Relaxed structures from a DFT study of the aqueous cleavage of the Ge-Si bond of GeH2(OH)-SiH3 (a cluster model of SiGe) by F⁻; 3 further explicit waters

They can include metastable forms and fragments. Learned potentials proposed many of the starting structures.

The reactants' complex (1 F, 1 Ge, 12 H, 4 O and 1 Si atoms, charge -1, singlet), relaxed in B3LYP-D4 in a continuum of water:
19
pbc="F F F"
O 0.003 -1.618 0.935
Ge 1.617 -1.172 0.208
Si 1.746 1.209 -0.066
F -1.896 -0.917 -0.68
O -2.361 1.355 0.455
O -0.869 0.406 2.661
O -0.546 -0.598 -2.882
H -0.74 -1.388 0.304
H 1.748 -1.93 -1.133
H 2.635 -1.724 1.224
H 1.964 1.869 1.246
H 0.49 1.726 -0.665
H 2.883 1.543 -0.964
H -2.196 0.492 -0.027
H -1.816 2.006 -0.01
H -0.501 -0.364 2.169
H -1.415 0.85 1.975
H -1.057 -0.725 -2.035
H 0.31 -1.02 -2.713

The products' complex (1 F, 1 Ge, 12 H, 4 O and 1 Si atoms, charge -1, singlet), relaxed in B3LYP-D4 in a continuum of water:
19
pbc="F F F"
O -0.751 -0.446 1.457
Ge -2.348 -0.186 0.401
Si 2.346 1.699 0.108
F -3.908 0.05 -0.8
O 0.519 -1.166 -1.993
O 1.059 -2.184 0.577
O -1.363 0.591 -0.949
H -0.342 0.398 1.704
H -2.584 -1.702 0.342
H -3.016 0.787 1.387
H 1.825 1.928 -1.261
H 1.254 1.882 1.095
H 3.428 2.674 0.393
H 0.802 -1.601 -1.159
H -0.154 -0.517 -1.682
H 0.405 -1.518 0.944
H 1.927 -1.866 0.868
H -1.985 0.854 -1.647
H 2.886 0.323 0.216

An intermediate (1 F, 1 Ge, 12 H, 4 O and 1 Si atoms, charge -1, singlet), relaxed in B3LYP-D4 in a continuum of water:
19
pbc="F F F"
O -0.302 0.263 -1.674
Ge -1.566 1.512 -1.565
Si -0.902 -2.347 0.174
F -1.196 2.388 -0.024
O -0.154 1.341 2.395
O 1.882 -0.395 1.575
O 2.242 0.84 -0.864
H -0.53 -0.577 -1.124
H -2.957 0.927 -1.329
H -1.328 2.552 -2.653
H -2.043 -2.357 1.186
H -1.065 -3.78 -0.321
H 0.223 -2.635 1.175
H -0.513 1.677 1.554
H 0.573 0.733 2.127
H 2.082 0.008 0.695
H 1.362 -1.193 1.365
H 1.339 0.655 -1.227
H 2.852 0.388 -1.466

An intermediate (1 F, 1 Ge, 12 H, 4 O and 1 Si atoms, charge -1, singlet), relaxed in B3LYP-D4 in a continuum of water:
19
pbc="F F F"
O -0.755 1.155 0.637
Ge -1.928 -0.177 1.005
Si 2.476 0.3 1.467
F -3.289 0.983 1.469
O -0.512 1.397 -2.082
O -0.157 -1.306 -2.351
O -0.173 -1.614 0.368
H 0.173 0.881 0.871
H -2.61 -0.792 -0.211
H -1.739 -0.864 2.352
H 2.909 1.759 1.571
H 3.671 -0.194 0.658
H 2.967 -0.146 2.84
H -1.353 1.721 -2.438
H -0.635 1.386 -1.099
H -0.274 -0.322 -2.351
H -0.115 -1.569 -0.622
H 0.641 -1.138 0.685
H 0.704 -1.459 -2.769
